Relaxed surfaces of Ba4Ta6O19 (I23)

Miller indices refer to the conventional cell with roughly a = 9.5 Å. A slab's termination, or an adsorbate's site, needn't be the most stable one. Unless it was free, the lattice is the bulk crystal's, which may come from another functional.

A (211) slab (12 Ba, 57 O and 18 Ta atoms), relaxed in r2SCAN with the first 34 atoms held:
87
Lattice="8.33 0 0 0 13.6029 0 0 0 27.3698" pbc="T T F"
O 3.475 7.176 11.474
Ta 3.661 9.12 11.523
O 3.528 2.48 11.616
O 3.528 11.122 11.616
O 0.698 2.096 11.827
Ba 4.71 0 12.57
O 4.686 4.913 12.588
O 1.909 13.228 12.581
O 2.025 4.321 12.679
O 2.025 9.282 12.679
Ta 1.893 11.285 12.772
Ba 7.486 4.735 12.918
Ba 7.486 8.868 12.918
O 7.579 0 13.048
O 4.686 9.064 13.237
Ta 3.661 3.401 13.397
Ta 0.884 1.082 13.486
O 5.333 2.471 13.791
O 0.391 11.161 14.015
O 5.944 11.506 14.008
O 2.556 1.889 14.094
O 0 6.801 14.111
Ba 2.531 6.801 14.111
O 3.167 11.34 14.31
O 8.109 2.442 14.447
Ta 7.446 12.52 14.736
Ta 4.67 10.202 14.824
O 3.475 4.331 15.105
O 0.751 0 15.174
O 6.251 0.374 15.401
Ta 6.437 2.318 15.449
O 6.305 4.321 15.543
O 6.305 9.282 15.543
O 3.475 8.898 15.754
O 5.77 9.041 7.803
O 7.113 3.319 7.983
O 7.352 6.371 8.298
O 2.008 11.346 8.465
O 7.563 11.433 8.932
Ba 4.613 2.077 9.012
Ba 4.77 11.321 8.982
Ta 7.198 4.676 9.13
O 4.72 6.708 9.079
Ba 1.861 6.899 9.099
Ta 6.285 7.977 9.113
O 1.971 2.146 9.38
O 8.158 8.678 9.423
Ta 0.728 10.483 9.421
O 2.511 9.19 9.976
O 5.53 0.094 10.078
Ba 8.096 0.129 10.134
O 3.137 4.721 10.07
O 5.742 4.119 10.191
O 0.409 4.534 10.213
O 5.394 9.104 10.526
Ta 1.939 3.299 10.795
Ta 4.679 5.764 10.834
O 6.446 6.529 11.001
O 0.695 11.187 11.197
Ba 7.234 6.916 16.417
O 7.534 11.722 16.496
O 4.44 6.471 16.602
O 4.79 11.055 16.643
O 4.873 2.525 16.703
Ta 4.632 4.509 16.7
O 1.015 5.275 16.653
Ba 1.992 1.996 16.779
Ba 1.987 11.624 16.847
O 7.538 2.261 17.17
Ta 3.86 8.181 17.48
Ta 6.49 10.388 17.49
O 2.915 0.045 17.712
O 8.169 9.328 17.883
O 3.212 4.323 18.007
O 5.489 8.665 18.126
O 6.023 4.708 18.161
Ba 5.237 0.067 18.293
Ta 1.557 5.331 18.335
O 2.647 9.441 18.308
O 2.692 6.998 18.583
Ta 7.157 3.305 18.687
O 0.254 6.677 18.909
O 6.274 11.361 18.953
Ta 1.088 8.455 19.054
O 0.589 3.877 19.201
O 6.343 2.173 19.764
O 0.924 8.978 20.685

A (100) slab (12 Ba, 57 O and 18 Ta atoms), relaxed in r2SCAN:
87
Lattice="9.6187 0 0 0 9.6187 0 0 0 31.0544" pbc="T T F"
O 6.314 0.019 7.831
O 3.305 9.6 7.831
Ta 4.809 0 8.837
Ba 7.946 1.343 9.258
O 4.933 1.951 9.27
O 4.686 7.667 9.27
Ba 1.673 8.276 9.258
O 4.809 4.809 9.37
O 2.695 3.385 10.445
O 9.58 3.577 10.445
O 0.038 6.042 10.445
O 6.924 6.234 10.445
Ta 4.687 3.28 10.544
Ta 4.932 6.339 10.544
O 6.829 3.405 10.616
O 2.79 6.214 10.616
O 0 0 10.652
O 6.18 0.021 10.744
O 3.439 9.597 10.744
Ta 1.543 4.843 10.876
Ta 8.076 4.776 10.876
O 4.809 4.809 11.947
Ta 4.809 0 12.075
Ba 1.536 1.363 12.141
O 4.647 2.031 12.094
O 4.971 7.588 12.094
Ba 8.082 8.255 12.141
O 1.499 4.709 12.729
O 8.119 4.909 12.729
O 6.24 0.131 13.553
O 3.378 9.487 13.553
O 9.526 2.848 14.045
Ba 6.105 3.264 13.988
Ba 3.513 6.355 13.988
O 0.093 6.771 14.045
Ta 0 4.809 14.064
O 0 0 14.227
O 1.972 1.478 15.419
O 7.647 8.141 15.419
Ta 3.288 0 15.527
Ta 6.33 0 15.527
O 4.809 1.316 15.527
Ta 0 1.522 15.527
O 1.299 4.809 15.527
O 4.809 4.809 15.527
O 8.32 4.809 15.527
Ta 0 8.097 15.527
O 4.809 8.303 15.527
O 7.647 1.478 15.636
O 1.972 8.141 15.636
O 0 0 16.827
O 0.093 2.848 17.01
Ta 0 4.809 16.99
O 9.526 6.771 17.01
Ba 3.513 3.264 17.066
Ba 6.105 6.355 17.066
O 3.378 0.131 17.501
O 6.24 9.487 17.501
O 8.119 4.709 18.325
O 1.499 4.909 18.325
Ba 8.082 1.363 18.913
Ba 1.536 8.255 18.913
Ta 4.809 0 18.979
O 4.971 2.031 18.96
O 4.647 7.588 18.96
O 4.809 4.809 19.108
Ta 1.543 4.776 20.178
Ta 8.076 4.843 20.178
O 3.439 0.021 20.31
O 6.18 9.597 20.31
O 0 0 20.403
O 2.79 3.405 20.438
O 6.829 6.214 20.438
Ta 4.932 3.28 20.511
Ta 4.687 6.339 20.511
O 6.924 3.385 20.609
O 0.038 3.577 20.609
O 9.58 6.042 20.609
O 2.695 6.234 20.609
O 4.809 4.809 21.685
Ba 1.673 1.343 21.797
O 4.686 1.951 21.785
O 4.933 7.667 21.785
Ba 7.946 8.276 21.797
Ta 4.809 0 22.218
O 3.305 0.019 23.223
O 6.314 9.6 23.223

A (110) slab (8 Ba, 38 O and 12 Ta atoms), relaxed in r2SCAN with the first 25 atoms held:
58
Lattice="8.33 0 0 -2.7767 7.8536 0 0 0 29.6107" pbc="T T F"
Ta 4.67 2.588 12.315
O 5.944 4.126 12.259
O 3.167 3.831 12.438
O 3.475 0.994 12.467
O 6.305 1.432 12.477
O -0.751 6.422 12.477
Ta -0.884 4.64 13.397
Ta 0.884 7.14 13.397
O 4.802 2.495 14.317
O 0.751 5.359 14.317
O 2.556 7.534 14.327
O 8.109 0.336 14.356
Ta 6.437 1.338 14.48
O -0.868 3.053 14.535
Ba 1.933 2.734 14.731
O 6.251 5.57 14.701
O -0.221 7.837 14.909
Ta -1.893 7.229 15.715
O 6.251 1.29 16.424
O 0.751 1.063 16.798
O 2.777 3.927 16.798
Ba 5.308 3.927 16.798
Ba 1.933 6.313 16.798
O 4.802 6.791 16.798
O -0.868 6.324 17.172
O 3.942 3.116 7.475
Ta 3.648 3.358 9.187
O 1.978 2.801 9.835
O 0.433 5.13 9.807
O 3.398 5.09 9.888
Ba -0.742 2.308 10.104
Ba -0.321 7.679 10.068
O 0.16 0.144 10.346
O 4.846 2.36 10.303
Ta 1.697 4.664 11.006
O 1.893 6.369 11.858
Ba 4.671 6.625 12.081
O 0.417 3.752 12.16
Ta 7.482 0.732 17.853
O 7.417 2.367 18.731
O 3.139 7.659 18.826
Ba 1.978 2.745 18.899
O 0.798 5.389 19.15
Ta -1.052 6.502 19.148
O 3.08 0.239 19.197
O 6.218 4.863 19.307
O -2.503 7.716 19.276
O 4.663 2.488 19.569
Ta 4.788 0.623 20.06
Ta 6.402 3.223 20.581
Ta 0.965 5.278 20.995
O -0.777 6.361 21.048
O -0.091 3.654 21.141
O 2.624 4.519 21.086
O 6.272 1.349 21.159
Ba 4.557 6.291 21.375
O 1.791 7.087 21.392
O 5.571 4.054 21.915

A (111) slab (16 Ba, 76 O and 24 Ta atoms), relaxed in r2SCAN with the first 44 atoms held:
116
Lattice="13.6029 0 0 6.8014 11.7804 0 0 0 26.5162" pbc="T T F"
Ta 15.921 5.265 11.17
Ta 10.202 7.14 11.17
Ta 14.685 11.155 11.17
Ba 4.735 2.734 12.219
Ba 8.868 2.734 12.219
Ta 12.52 4.552 12.179
Ba 6.801 6.313 12.219
O 11.714 6.331 12.195
O 15.866 6.979 12.195
Ta 17.004 8.567 12.179
O 13.228 10.251 12.195
Ta 11.285 10.442 12.179
O 13.603 2.864 12.311
O 9.282 10.348 12.311
O 17.924 10.348 12.311
Ba 0 0 12.817
O 16.045 4.263 12.842
O 9.272 7.534 12.842
O 15.491 11.764 12.842
O 6.801 3.927 13.063
O 4.538 0.199 13.453
O 11.161 3.831 13.453
O 4.705 7.75 13.453
O 11.132 0.994 13.761
O 2.096 1.643 13.761
O 13.603 4.989 13.814
O 7.176 9.144 13.761
O 11.122 9.286 13.814
O 16.083 9.286 13.814
Ta 14.685 3.302 13.947
Ta 9.12 9.192 13.947
Ta 17.004 11.067 13.947
Ta 3.401 0.713 14.956
O 13.228 2.397 14.972
Ta 11.285 2.588 14.956
Ba 11.536 6.661 14.996
Ba 15.669 6.661 14.996
Ta 5.719 8.479 14.956
Ba 13.603 10.24 14.996
O 18.516 10.258 14.972
O 9.064 10.906 14.972
O 4.321 2.495 15.088
O 9.282 2.495 15.088
O 6.801 6.791 15.088
O 10.287 0.816 7.629
O 2.365 2.464 7.629
O 7.753 8.5 7.629
O 7.203 1.024 8.037
O 11.678 4.082 8.029
O 4.087 5.03 8.037
O 9.114 5.726 8.037
O 17.832 8.072 8.029
O 11.299 11.407 8.029
Ta 8.958 1.354 8.675
Ta 3.495 3.345 8.675
Ta 7.951 7.081 8.675
Ta 5.674 0.364 9.128
Ta 10.451 4.732 9.128
Ta 4.279 6.685 9.128
Ba 13.52 2.488 9.202
Ba 18.291 10.465 9.202
Ba 8.998 10.608 9.202
O 4.876 2.228 9.299
O 9.235 3.109 9.299
O 6.293 6.444 9.299
O 11.238 6.499 9.6
O 15.958 6.482 9.6
O 13.613 10.579 9.6
O 0 0 10.031
Ba 13.603 7.854 10
O 9.415 0.203 10.113
O 2.27 3.525 10.113
O 8.72 8.052 10.113
O 11.444 3.893 10.737
O 18.113 7.965 10.737
O 11.252 11.704 10.737
O 7.026 1.073 10.904
O 4.218 5.16 10.904
O 9.161 5.548 10.904
O 13.934 5.231 11
O 11.166 8.878 11
O 15.708 9.452 11
Ba 6.801 3.927 15.474
O 15.52 3.943 15.615
O 9.258 8.149 15.615
O 16.031 11.469 15.615
O 11.423 4.177 16.271
O 17.877 7.804 16.271
O 13.603 7.854 16.259
O 11.509 11.58 16.271
O 2.431 1.377 16.611
O 11.195 1.417 16.611
O 6.779 8.987 16.611
O 7.235 1.292 16.817
O 4.302 4.869 16.817
O 8.867 5.62 16.817
Ta 9.26 1.179 16.943
Ta 3.192 3.171 16.943
Ta 7.952 7.43 16.943
Ta 5.644 0.702 17.629
Ta 10.173 4.536 17.629
Ta 4.588 6.542 17.629
Ba 13.534 2.305 17.764
Ba 18.442 10.568 17.764
Ba 8.833 10.688 17.764
O 4.632 2.21 18.07
O 9.373 2.906 18.07
O 6.4 6.664 18.07
O 0 0 18.34
O 9.423 0.047 18.315
O 2.13 3.597 18.315
O 8.851 8.137 18.315
Ba 13.603 7.854 18.564
O 11.226 5.404 18.793
O 16.913 7.02 18.793
O 12.67 11.137 18.793
